Relaxed structures: P-4m2 Si3Ge(110) [diamond structure (100)] on I4/mcm BaTe2(101)

4 cells of Si3Ge(110) on 3 of BaTe2(101), with [001] along [10-1]; the film is strained by +4.5% and −1.2% in the plane and −1.3% along its normal. The learned potential PET-MAD placed the film on the substrate, for up to three pairs of terminations. DFT then relaxed up to 6 Å on each side of the interface, with the rest of the substrate held and the rest of the film rigid, and the same atoms of each slab alone.

The interface (Ba24Ge36H16Si108Te48), relaxed in r2SCAN+rVV10:
232
Lattice="-9.7266 6.1039 0 -0.8824 -12.2078 0 0 0 60.48" pbc="T T F"
Te -3.507 -6.352 6.654
Te -6.455 -0.248 6.654
Te -9.403 5.856 6.654
Ba -3.322 -10.136 7.383
Ba -6.27 -4.032 7.383
Ba -9.218 2.072 7.383
Te -5.899 -7.662 7.802
Te -8.847 -1.558 7.802
Te -2.068 -1.558 7.802
Te -1.107 -8.9 9.649
Te -4.054 -2.796 9.649
Te -7.003 3.308 9.649
Ba -10.292 -6.286 10.121
Ba -3.513 -6.286 10.121
Ba -6.461 -0.182 10.121
Te -6.916 -5.294 10.764
Te -9.864 0.81 10.764
Te -3.085 0.81 10.764
Te -3.981 -9.098 12.354
Te -6.929 -2.994 12.354
Te -9.877 3.11 12.354
Ba -0.592 -8.136 12.988
Ba -3.54 -2.033 12.988
Ba -6.488 4.071 12.988
Te -9.71 -5.503 13.622
Te -2.931 -5.503 13.622
Te -5.88 0.601 13.622
Te -5.03 -6.516 15.159
Te -7.979 -0.412 15.159
Te -1.2 -0.413 15.159
Ba -7.37 -3.883 15.794
Ba -0.592 -3.883 15.794
Ba -3.54 2.221 15.794
Te -1.033 -9.025 16.428
Te -3.981 -2.921 16.428
Te -6.929 3.183 16.428
Te -7.811 -6.694 17.965
Te -1.033 -6.694 17.965
Te -3.981 -0.59 17.965
Ba -4.422 -5.733 18.599
Ba -7.37 0.371 18.599
Ba -0.592 0.371 18.599
Te -3.814 -9.203 19.233
Te -6.762 -3.099 19.233
Te -9.71 3.005 19.233
Te -8.861 -4.113 20.77
Te -2.082 -4.113 20.77
Te -5.03 1.991 20.77
Ba -1.474 -7.583 21.404
Ba -4.422 -1.479 21.404
Ba -7.37 4.625 21.404
Te -4.863 -6.621 22.038
Te -7.811 -0.517 22.038
Te -1.033 -0.517 22.038
Te -7.74 1.877 23.506
Te -4.83 -4.288 23.576
Te -1.97 -10.531 23.778
Ba -1.431 -3.325 24.09
Ba -8.311 -3.419 24.191
Ba -4.403 2.742 24.163
Te -7.581 -6.791 24.845
Te -0.632 -6.731 24.782
Te -3.942 -0.74 24.995
Te -2.783 -7.838 26.179
Te -6.02 -2.021 26.387
Te -8.609 4.782 26.82
Ba -7.882 1.02 26.924
Ba -5.144 -5.413 27.033
Te -2.104 -3.615 27.344
Ba -1.862 0.775 27.422
Te -4.864 2.826 27.669
Te -9.064 -3.581 28.045
Si -2.36 -7.212 28.68
Si -5.937 -0.95 28.846
Si -8.856 -6.053 28.939
Si -1.169 -5.201 29.056
Ge -3.691 -1.319 29.753
Ge -6.614 -5.954 29.927
Si -7.652 -2.247 29.935
Ge -8.762 1.643 29.905
Si -0.275 -0.662 29.999
Ge -2.791 -9.077 30.209
Si -3.237 -5.428 30.17
Si -4.348 2.579 30.157
Si -3.588 -3.279 31.226
Si -8.447 -0.343 31.249
Si -4.525 0.447 31.239
Si -1.596 -10.953 31.322
Si -6.365 -7.886 31.343
Si -7.393 -4.142 31.332
Si -9.488 3.506 31.286
Si -2.701 -7.163 31.654
Si -1.666 -2.988 32.649
Si -6.493 0.096 32.603
Ge -7.503 3.891 32.636
Ge -0.602 -6.801 32.735
Si -9.366 -4.446 32.654
Ge -5.479 -3.666 32.692
Ge -2.653 0.85 32.721
Si -4.621 -7.51 32.898
Si -8.916 -6.381 34.008
Si -1.172 -4.852 34.043
Si -6.038 -1.759 34.034
Si -2.112 -1.089 34.043
Si -6.981 1.98 34.014
Si -4.059 -9.452 34.102
Si -5.008 -5.56 34.11
Si -9.839 -2.605 34.073
Ge -2.089 -9.056 35.402
Ge -6.952 -6.005 35.402
Si -3.085 -5.243 35.424
Si -7.948 -2.191 35.424
Ge -4.08 -1.427 35.402
Si -0.212 -0.665 35.424
Ge -8.943 1.625 35.402
Si -5.075 2.387 35.424
Si -1.559 -10.968 36.763
Si -6.422 -7.916 36.763
Si -2.619 -7.146 36.764
Si -7.482 -4.095 36.764
Si -3.55 -3.338 36.763
Si -8.413 -0.286 36.763
Si -4.609 0.483 36.764
Si -9.473 3.535 36.764
Si -4.521 -7.532 38.124
Ge -0.653 -6.768 38.103
Si -9.384 -4.48 38.124
Ge -5.516 -3.716 38.103
Si -1.648 -2.954 38.124
Si -6.512 0.098 38.124
Ge -2.643 0.862 38.103
Ge -7.506 3.914 38.103
Si -4.055 -9.435 39.465
Si -8.919 -6.384 39.465
Si -4.986 -5.627 39.463
Si -1.183 -4.857 39.465
Si -9.849 -2.575 39.463
Si -6.046 -1.806 39.465
Si -2.113 -1.049 39.463
Si -6.976 2.003 39.463
Ge -2.089 -9.056 40.803
Ge -6.952 -6.005 40.803
Si -3.085 -5.243 40.825
Si -7.948 -2.191 40.825
Ge -4.08 -1.427 40.803
Si -0.212 -0.665 40.825
Ge -8.943 1.625 40.803
Si -5.075 2.387 40.825
Si -1.559 -10.968 42.164
Si -6.422 -7.916 42.164
Si -2.619 -7.146 42.165
Si -7.482 -4.095 42.165
Si -3.55 -3.338 42.164
Si -8.413 -0.286 42.164
Si -4.609 0.483 42.165
Si -9.473 3.535 42.165
Si -4.521 -7.532 43.525
Ge -0.653 -6.768 43.504
Si -9.384 -4.48 43.525
Ge -5.516 -3.716 43.504
Si -1.648 -2.954 43.525
Si -6.512 0.098 43.525
Ge -2.643 0.862 43.504
Ge -7.506 3.914 43.504
Si -4.055 -9.435 44.866
Si -8.919 -6.384 44.866
Si -4.986 -5.627 44.864
Si -1.183 -4.857 44.866
Si -9.849 -2.575 44.864
Si -6.046 -1.806 44.866
Si -2.113 -1.049 44.864
Si -6.976 2.003 44.864
Ge -2.089 -9.056 46.204
Ge -6.952 -6.005 46.204
Si -3.085 -5.243 46.226
Si -7.948 -2.191 46.226
Ge -4.08 -1.427 46.204
Si -0.212 -0.665 46.226
Ge -8.943 1.625 46.204
Si -5.075 2.387 46.226
Si -1.567 -10.982 47.571
Si -6.431 -7.93 47.571
Si -2.615 -7.136 47.562
Si -7.479 -4.084 47.562
Si -3.558 -3.352 47.571
Si -8.421 -0.3 47.571
Si -4.606 0.494 47.562
Si -9.469 3.546 47.562
Si -4.513 -7.541 48.913
Ge -0.665 -6.769 48.922
Si -9.377 -4.489 48.913
Ge -5.529 -3.717 48.922
Si -1.64 -2.963 48.913
Si -6.504 0.089 48.913
Ge -2.656 0.861 48.922
Ge -7.519 3.913 48.922
Si -4.038 -9.419 50.29
Si -8.902 -6.367 50.29
Si -5.011 -5.656 50.253
Si -1.166 -4.841 50.29
Si -9.874 -2.604 50.253
Si -6.029 -1.79 50.29
Si -2.138 -1.078 50.253
Si -7.001 1.974 50.253
Ge -2.057 -9.16 51.621
Ge -6.92 -6.108 51.621
Si -3.119 -5.189 51.574
Si -7.982 -2.137 51.574
Ge -4.048 -1.53 51.621
Si -0.246 -0.611 51.574
Ge -8.911 1.522 51.621
Si -5.109 2.441 51.574
H -2.903 -6.339 52.49
H -7.766 -3.288 52.49
H -4.893 1.29 52.49
H -9.756 4.342 52.49
H -2.216 -7.995 52.596
H -7.079 -4.943 52.596
H -4.206 -0.365 52.596
H -9.069 2.687 52.596
Si -1.589 -11.028 52.968
Si -6.453 -7.976 52.968
Si -3.58 -3.398 52.968
Si -8.443 -0.346 52.968
H -5.291 -7.647 53.839
H -10.155 -4.596 53.839
H -4.743 -3.722 53.839
H -2.418 -3.07 53.839
H -9.606 -0.67 53.839
H -7.282 -0.018 53.839
H -1.87 0.855 53.839
H -6.734 3.908 53.839

The strained slab of P-4m2 Si3Ge(110) [diamond structure (100)] alone (Ge36H16Si108), relaxed in r2SCAN+rVV10:
160
Lattice="-9.7266 6.1039 0 -0.8824 -12.2078 0 0 0 38.4" pbc="T T F"
Si -6.451 -0.771 6.617
Si -2.241 -7.215 7.18
Si -0.68 -5.483 7.693
Ge -8.332 1.721 7.74
Ge -6.923 -6.061 7.8
Si -0.791 -0.787 7.833
Si -4.586 2.511 7.944
Si -9.214 -6.551 7.985
Ge -4.679 -1.433 8.048
Ge -3.034 -9.248 8.222
Si -2.882 -5.161 8.232
Si -7.449 -2.108 8.186
Si -1.625 -11.03 9.319
Si -6.361 -7.94 9.335
Si -9.393 3.487 9.26
Si -7.451 -4.17 9.356
Si -3.719 -3.259 9.366
Si -8.388 -0.274 9.357
Si -4.618 0.605 9.378
Si -2.593 -7.095 9.622
Si -9.411 -4.437 10.684
Si -1.648 -2.937 10.652
Ge -7.452 3.892 10.713
Si -4.593 -7.5 10.823
Ge -0.56 -6.785 10.822
Ge -5.56 -3.775 10.807
Si -6.503 0.157 10.766
Ge -2.663 0.812 10.77
Si -4.05 -9.437 12.105
Si -8.912 -6.369 12.053
Si -1.177 -4.827 12.085
Si -9.838 -2.61 12.134
Si -6.05 -1.782 12.091
Si -2.094 -1.089 12.107
Si -6.987 2.012 12.136
Si -4.983 -5.633 12.182
Ge -2.084 -9.056 13.46
Ge -6.948 -6.005 13.46
Si -3.08 -5.243 13.482
Si -7.943 -2.191 13.482
Ge -4.075 -1.426 13.46
Si -0.207 -0.665 13.482
Ge -8.938 1.625 13.46
Si -5.071 2.387 13.482
Si -1.554 -10.968 14.821
Si -6.418 -7.916 14.821
Si -2.614 -7.146 14.822
Si -7.478 -4.094 14.822
Si -3.545 -3.338 14.821
Si -8.408 -0.286 14.821
Si -4.605 0.483 14.822
Si -9.468 3.535 14.822
Si -4.516 -7.532 16.182
Ge -0.648 -6.768 16.161
Si -9.38 -4.48 16.182
Ge -5.511 -3.715 16.161
Si -1.644 -2.954 16.182
Si -6.507 0.098 16.182
Ge -2.638 0.862 16.161
Ge -7.502 3.914 16.161
Si -4.051 -9.435 17.523
Si -8.914 -6.383 17.523
Si -4.981 -5.627 17.521
Si -1.178 -4.857 17.523
Si -9.845 -2.575 17.521
Si -6.041 -1.805 17.523
Si -2.108 -1.049 17.521
Si -6.972 2.003 17.521
Ge -2.084 -9.056 18.861
Ge -6.948 -6.005 18.861
Si -3.08 -5.243 18.883
Si -7.943 -2.191 18.883
Ge -4.075 -1.426 18.861
Si -0.207 -0.665 18.883
Ge -8.938 1.625 18.861
Si -5.071 2.387 18.883
Si -1.554 -10.968 20.222
Si -6.418 -7.916 20.222
Si -2.614 -7.146 20.223
Si -7.478 -4.094 20.223
Si -3.545 -3.338 20.222
Si -8.408 -0.286 20.222
Si -4.605 0.483 20.223
Si -9.468 3.535 20.223
Si -4.516 -7.532 21.583
Ge -0.648 -6.768 21.562
Si -9.38 -4.48 21.583
Ge -5.511 -3.715 21.562
Si -1.644 -2.954 21.583
Si -6.507 0.098 21.583
Ge -2.638 0.862 21.562
Ge -7.502 3.914 21.562
Si -4.051 -9.435 22.924
Si -8.914 -6.383 22.924
Si -4.981 -5.627 22.922
Si -1.178 -4.857 22.924
Si -9.845 -2.575 22.922
Si -6.041 -1.805 22.924
Si -2.108 -1.049 22.922
Si -6.972 2.003 22.922
Ge -2.084 -9.056 24.262
Ge -6.948 -6.005 24.262
Si -3.08 -5.243 24.284
Si -7.943 -2.191 24.284
Ge -4.075 -1.426 24.262
Si -0.207 -0.665 24.284
Ge -8.938 1.625 24.262
Si -5.071 2.387 24.284
Si -1.563 -10.982 25.63
Si -6.426 -7.93 25.63
Si -2.611 -7.136 25.62
Si -7.474 -4.084 25.62
Si -3.553 -3.352 25.63
Si -8.416 -0.3 25.63
Si -4.601 0.494 25.62
Si -9.464 3.546 25.62
Si -4.508 -7.541 26.972
Ge -0.661 -6.769 26.98
Si -9.372 -4.489 26.972
Ge -5.524 -3.717 26.98
Si -1.636 -2.963 26.972
Si -6.499 0.089 26.972
Ge -2.651 0.861 26.98
Ge -7.514 3.913 26.98
Si -4.034 -9.419 28.348
Si -8.897 -6.367 28.348
Si -5.006 -5.656 28.311
Si -1.161 -4.841 28.348
Si -9.87 -2.604 28.311
Si -6.024 -1.79 28.348
Si -2.133 -1.078 28.311
Si -6.997 1.974 28.311
Si -3.114 -5.189 29.632
Si -7.977 -2.137 29.632
Si -0.241 -0.611 29.632
Si -5.104 2.441 29.632
Ge -2.053 -9.16 29.679
Ge -6.916 -6.108 29.679
Ge -4.043 -1.53 29.679
Ge -8.906 1.522 29.679
H -2.898 -6.339 30.548
H -7.761 -3.287 30.548
H -4.888 1.29 30.548
H -9.752 4.343 30.548
H -2.211 -7.995 30.654
H -7.074 -4.943 30.654
H -4.201 -0.365 30.654
H -9.065 2.687 30.654
Si -1.585 -11.028 31.026
Si -6.448 -7.976 31.026
Si -3.575 -3.398 31.026
Si -8.439 -0.346 31.026
H -5.286 -7.647 31.897
H -10.15 -4.596 31.897
H -4.738 -3.722 31.898
H -2.414 -3.07 31.897
H -9.602 -0.67 31.898
H -7.277 -0.017 31.897
H -1.865 0.856 31.898
H -6.729 3.908 31.898
